Relaxed structures from a DFT study of interstitial Al in RuAl (Pm-3m)

They can include metastable forms and reference structures, such as a clean host or a free molecule. Learned potentials proposed many of the starting structures, and made any amorphous part.

A periodic cell (54 Al and 54 Ru atoms), relaxed in r2SCAN:
108
Lattice="8.9491 8.9491 0 8.9491 0 8.9491 8.9491 -8.9491 0" pbc="T T T"
Ru 5.966 -5.966 0
Ru 8.949 -5.966 0
Ru 2.983 -2.983 0
Ru 5.966 -2.983 0
Ru 8.949 -2.983 0
Ru 11.932 -2.983 0
Ru 0 0 0
Ru 2.983 0 0
Ru 5.966 0 0
Ru 8.949 0 0
Ru 11.932 0 0
Ru 14.915 0 0
Ru 2.983 2.983 0
Ru 5.966 2.983 0
Ru 8.949 2.983 0
Ru 11.932 2.983 0
Ru 5.966 5.966 0
Ru 8.949 5.966 0
Al 10.441 -7.458 1.492
Al 7.458 -4.474 1.492
Al 10.441 -4.474 1.492
Al 13.424 -4.474 1.492
Al 4.474 -1.492 1.492
Al 7.458 -1.491 1.492
Al 10.441 -1.491 1.492
Al 13.424 -1.492 1.492
Al 16.407 -1.491 1.492
Al 4.475 1.492 1.492
Al 7.458 1.492 1.492
Al 10.441 1.491 1.492
Al 13.424 1.492 1.492
Al 16.407 1.491 1.492
Al 7.458 4.474 1.492
Al 10.441 4.474 1.492
Al 13.424 4.474 1.492
Al 10.441 7.458 1.492
Ru 8.949 -5.966 2.983
Ru 11.932 -5.966 2.983
Ru 5.966 -2.983 2.983
Ru 8.949 -2.983 2.983
Ru 11.932 -2.983 2.983
Ru 14.915 -2.983 2.983
Ru 2.983 0 2.983
Ru 5.966 0 2.983
Ru 8.949 0 2.983
Ru 11.932 0 2.983
Ru 14.915 0 2.983
Ru 17.898 0 2.983
Ru 5.966 2.983 2.983
Ru 8.949 2.983 2.983
Ru 11.932 2.983 2.983
Ru 14.915 2.983 2.983
Ru 8.949 5.966 2.983
Ru 11.932 5.966 2.983
Al 13.424 -7.458 4.475
Al 10.441 -4.474 4.475
Al 13.424 -4.474 4.475
Al 16.407 -4.474 4.475
Al 7.458 -1.491 4.475
Al 10.441 -1.491 4.475
Al 13.424 -1.492 4.475
Al 16.407 -1.492 4.475
Al 19.39 -1.491 4.475
Al 7.458 1.491 4.475
Al 10.441 1.491 4.475
Al 13.424 1.492 4.475
Al 16.407 1.491 4.475
Al 19.39 1.491 4.475
Al 10.441 4.474 4.475
Al 13.424 4.474 4.475
Al 16.407 4.474 4.475
Al 13.424 7.458 4.475
Ru 11.932 -5.966 5.966
Ru 14.915 -5.966 5.966
Ru 8.949 -2.983 5.966
Ru 11.932 -2.983 5.966
Ru 14.915 -2.983 5.966
Ru 17.898 -2.983 5.966
Ru 5.966 0 5.966
Ru 8.949 0 5.966
Ru 11.932 0 5.966
Ru 14.915 0 5.966
Ru 17.898 0 5.966
Ru 20.881 0 5.966
Ru 8.949 2.983 5.966
Ru 11.932 2.983 5.966
Ru 14.915 2.983 5.966
Ru 17.898 2.983 5.966
Ru 11.932 5.966 5.966
Ru 14.915 5.966 5.966
Al 16.407 -7.458 7.458
Al 13.424 -4.474 7.458
Al 16.407 -4.474 7.458
Al 19.39 -4.474 7.458
Al 10.441 -1.492 7.458
Al 13.424 -1.491 7.458
Al 16.407 -1.491 7.458
Al 19.39 -1.492 7.458
Al 22.373 -1.491 7.458
Al 10.441 1.492 7.458
Al 13.424 1.491 7.458
Al 16.407 1.491 7.458
Al 19.39 1.492 7.458
Al 22.373 1.492 7.458
Al 13.424 4.474 7.458
Al 16.407 4.474 7.458
Al 19.39 4.474 7.458
Al 16.407 7.458 7.458

A periodic cell (55 Al and 54 Ru atoms), relaxed in r2SCAN:
109
Lattice="8.9491 8.9491 0 8.9491 0 8.9491 8.9491 -8.9491 0" pbc="T T T"
Ru 1.614 0 0
Al 17.296 0.001 0
Al 7.472 -4.49 1.471
Al 10.441 -4.497 1.468
Al 13.412 -4.487 1.47
Al 7.5 -1.551 1.549
Al 10.436 -1.482 1.48
Al 13.402 -1.495 1.494
Al 10.436 1.481 1.48
Al 13.402 1.494 1.494
Al 7.5 1.55 1.549
Al 7.472 4.489 1.471
Al 10.441 4.496 1.468
Al 13.412 4.486 1.47
Al 16.26 -1.631 1.629
Al 16.26 1.63 1.629
Al 10.45 -7.249 1.699
Al 4.563 -1.669 1.667
Al 4.563 1.668 1.667
Al 10.45 7.249 1.698
Ru 17.894 0 2.83
Ru 3 -0.001 2.869
Ru 11.949 -5.909 3.039
Ru 14.963 -5.919 3.029
Ru 8.975 -2.987 2.986
Ru 11.919 -2.975 2.974
Ru 14.861 -3.024 3.022
Ru 17.867 -3.021 3.019
Ru 6 0 2.979
Ru 8.962 0 3.006
Ru 11.921 -0.001 3
Ru 14.891 -0.001 2.999
Ru 8.975 2.986 2.986
Ru 11.919 2.974 2.974
Ru 14.861 3.023 3.022
Ru 17.867 3.02 3.019
Ru 11.949 5.909 3.039
Ru 14.963 5.918 3.029
Al 13.412 -7.478 4.461
Al 10.432 -4.475 4.473
Al 13.404 -4.475 4.473
Al 16.431 -4.475 4.473
Al 7.472 -1.473 4.489
Al 10.441 -1.47 4.495
Al 13.412 -1.472 4.485
Al 16.422 -1.472 4.458
Al 19.39 -1.47 4.452
Al 7.472 1.472 4.489
Al 10.441 1.469 4.495
Al 13.412 1.471 4.485
Al 16.422 1.472 4.458
Al 19.39 1.469 4.452
Al 10.432 4.474 4.473
Al 13.404 4.474 4.474
Al 16.431 4.474 4.474
Al 13.412 7.477 4.462
Ru 14.861 -5.927 5.925
Ru 17.867 -5.929 5.928
Ru 11.949 -3.04 5.908
Ru 14.963 -3.031 5.918
Ru 17.911 0 5.941
Ru 20.869 0 5.946
Ru 23.84 -0.001 5.948
Ru 11.949 3.039 5.908
Ru 14.963 3.03 5.918
Ru 14.861 5.926 5.925
Ru 17.867 5.929 5.928
Ru 17.924 -2.987 5.961
Ru 20.868 -2.975 5.973
Ru 14.949 0 5.968
Ru 17.924 2.987 5.961
Ru 20.868 2.974 5.973
Ru 8.945 0 6.116
Ru 11.95 0 6.077
Al 10.45 -1.7 7.249
Al 10.45 1.699 7.248
Al 16.261 -7.32 7.318
Al 13.512 -1.669 7.279
Al 13.512 1.668 7.279
Al 16.261 7.319 7.318
Al 16.45 -1.551 7.397
Al 16.45 1.55 7.397
Al 13.412 -4.463 7.476
Al 16.422 -4.491 7.476
Al 19.39 -4.497 7.478
Al 19.385 -1.482 7.467
Al 22.351 -1.495 7.453
Al 19.385 1.481 7.467
Al 22.351 1.494 7.453
Al 13.412 4.462 7.476
Al 16.422 4.49 7.476
Al 19.39 4.496 7.478
Ru 17.894 -6.119 8.948
Ru 14.949 -2.98 8.948
Ru 17.911 -3.007 8.948
Ru 20.869 -3.002 8.948
Ru 23.84 -3 8.948
Ru 11.95 -2.871 8.948
Ru 12.843 -0.001 8.947
Ru 15.117 0 8.948
Ru 17.849 0 8.948
Ru 20.866 0 8.948
Ru 23.865 0 8.948
Ru 11.949 2.87 8.948
Ru 14.949 2.98 8.948
Ru 17.911 3.007 8.948
Ru 20.87 3.001 8.948
Ru 23.84 3 8.948
Ru 17.894 6.117 8.948

A periodic cell (55 Al and 54 Ru atoms), relaxed in r2SCAN:
109
Lattice="8.9491 8.9491 0 8.9491 0 8.9491 8.9491 -8.9491 0" pbc="T T T"
Ru 9.049 -6.069 0.048
Ru 5.961 -5.959 0.001
Ru 2.989 -2.988 0.001
Ru 5.965 -2.984 0.021
Ru 8.94 -2.98 0.001
Ru 5.969 -0.008 0.001
Ru 8.952 0.003 0.003
Ru 2.88 0.101 0.048
Ru 11.927 2.978 0.003
Al 11.195 -6.702 1.49
Al 7.494 -4.513 1.49
Al 13.458 -4.44 1.49
Al 10.44 -4.323 1.49
Al 4.435 -1.454 1.49
Al 7.462 -1.487 1.49
Al 10.445 -1.49 1.49
Al 13.42 -1.49 1.49
Al 16.37 -1.528 1.49
Al 18.632 0.734 1.49
Al 4.625 1.491 1.49
Al 7.459 1.497 1.49
Al 10.439 1.491 1.49
Al 13.42 1.485 1.49
Al 16.253 1.49 1.49
Al 7.459 4.471 1.49
Al 10.433 4.471 1.49
Al 13.417 4.468 1.49
Al 10.439 7.305 1.49
Ru 11.829 -8.848 2.932
Ru 9.049 -6.068 2.932
Ru 14.925 -5.941 3.006
Ru 5.965 -2.984 2.959
Ru 8.94 -2.98 2.979
Ru 11.957 -2.973 3.005
Ru 14.914 -2.984 2.983
Ru 17.871 -2.995 3.006
Ru 5.969 -0.008 2.978
Ru 8.952 0.003 2.977
Ru 11.933 -0.003 2.982
Ru 14.903 -0.027 3.006
Ru 8.946 2.984 2.982
Ru 11.927 2.978 2.977
Ru 14.91 2.99 2.979
Ru 11.939 5.961 2.979
Ru 12.12 -5.778 3.268
Ru 17.708 -0.19 3.268
Al 7.47 -1.478 4.444
Al 16.441 4.438 4.436
Al 13.408 4.46 4.444
Al 13.387 7.492 4.436
Al 13.461 -7.515 4.503
Al 16.407 -4.477 4.503
Al 10.383 -4.437 4.503
Al 10.441 -1.492 4.468
Al 13.421 -1.491 4.503
Al 19.445 -1.531 4.503
Al 7.456 1.492 4.468
Al 10.439 1.491 4.466
Al 13.422 1.489 4.468
Al 16.367 1.547 4.503
Al 19.388 1.491 4.513
Al 10.438 4.474 4.468
Al 13.545 -4.353 4.589
Al 16.282 -1.615 4.589
Ru 8.943 -2.985 5.949
Ru 5.963 -0.005 5.949
Ru 14.915 2.987 5.949
Ru 11.935 5.967 5.949
Ru 14.914 5.965 5.854
Ru 11.937 -5.961 5.978
Ru 14.915 -5.963 5.98
Ru 11.935 -2.983 5.98
Ru 17.892 -2.985 5.98
Ru 8.941 -0.007 5.951
Ru 11.924 0.006 5.956
Ru 14.912 -0.005 5.98
Ru 17.89 -0.007 5.978
Ru 20.873 0.006 5.973
Ru 8.954 2.976 5.956
Ru 11.937 2.989 5.951
Ru 17.904 2.976 5.973
Ru 14.914 -2.984 6.075
Al 13.545 4.597 7.34
Al 16.282 7.334 7.34
Al 16.367 -7.402 7.426
Al 19.332 -4.437 7.426
Al 10.496 -1.531 7.426
Al 22.37 -1.49 7.425
Al 13.461 1.434 7.426
Al 10.439 1.491 7.416
Al 16.407 4.472 7.425
Al 13.408 -4.489 7.485
Al 16.441 -4.511 7.493
Al 13.387 -1.457 7.493
Al 16.419 -1.478 7.485
Al 19.39 -1.492 7.461
Al 16.405 1.492 7.461
Al 19.388 1.491 7.463
Al 22.371 1.489 7.461
Al 19.387 4.474 7.461
Ru 12.12 3.171 8.661
Ru 17.708 8.759 8.661
Ru 20.906 -2.973 8.923
Ru 20.882 -0.003 8.947
Ru 23.852 -0.027 8.923
Ru 14.925 3.008 8.923
Ru 17.895 2.984 8.947
Ru 14.914 5.965 8.946
Ru 17.871 5.954 8.923
